Relaxed structures: I41md NbP(103) on I41md TaAs(103)

1 cell of NbP(103) on 1 of TaAs(103), with [010] along [010]; the film is strained by +3.1% and +2.7% in the plane and −1.8% along its normal. The learned potential PET-MAD placed the film on the substrate, for up to three pairs of terminations. DFT then relaxed up to 6 Å on each side of the interface, with the rest of the substrate held and the rest of the film rigid, and the same atoms of each slab alone.

The interface (10 As, 10 Nb, 10 P and 10 Ta atoms), relaxed in r2SCAN+rVV10:
40
Lattice="3.4374 0 0 -1.7187 7.7868 0 0 0 38.4" pbc="T T F"
As -0.001 0.533 7.617
Ta 1.719 2.398 8.019
Ta 1.717 5.934 8.313
As 0 4.126 8.694
Ta 1.719 0.267 9.807
Ta 1.718 3.514 10.653
As 1.718 6.179 10.758
As 0 1.625 11.322
Ta 0 5.689 12.621
Ta 1.719 1.227 13.265
As 1.719 3.83 13.272
As 1.719 7.154 13.916
Ta 0 3.411 15.2
As 1.719 1.534 15.839
Ta 0.001 6.733 15.863
As 1.718 4.876 16.487
Ta 0.002 1.015 17.738
Ta -0.001 4.415 18.427
As 0.002 7.028 18.514
As 1.718 2.534 18.957
P 1.718 4.752 20.421
P -0.003 0.352 20.943
Nb -0.003 2.941 21.027
Nb -0.001 6.355 21.481
P 1.716 2.522 22.879
Nb -0.004 0.683 23.427
P 1.713 5.897 23.369
Nb -0.003 4.045 23.985
P 1.714 0.257 25.284
P 1.715 3.633 25.842
Nb 1.716 6.219 25.882
Nb -0.004 1.779 26.455
P -0.003 5.846 27.741
P 1.714 1.387 28.263
Nb 1.717 4.002 28.387
Nb 1.715 7.339 28.976
P -0.002 3.516 30.365
Nb 1.718 1.769 30.615
Nb 1.716 5.208 30.943
P -0.001 7.109 31.011

The strained slab of I41md NbP(103) alone (10 Nb and 10 P atoms), relaxed in r2SCAN+rVV10:
20
Lattice="3.4374 0 0 -1.7187 7.7868 0 0 0 24" pbc="T T F"
P 1.72 4.664 6.713
P -0.005 0.406 7.175
Nb 0.003 2.989 7.365
Nb 0.005 6.335 7.742
P 1.719 2.55 9.147
P 1.717 5.911 9.626
Nb 0 0.685 9.683
Nb 0 4.065 10.255
P 1.719 0.279 11.547
P 1.719 3.662 12.107
Nb 1.721 6.248 12.147
Nb 0 1.808 12.72
P 0.001 5.875 14.007
P 1.718 1.415 14.528
Nb 1.721 4.031 14.653
Nb 1.72 7.368 15.241
P 0.003 3.545 16.63
Nb 1.723 1.798 16.881
Nb 1.72 5.237 17.209
P 0.003 7.137 17.277
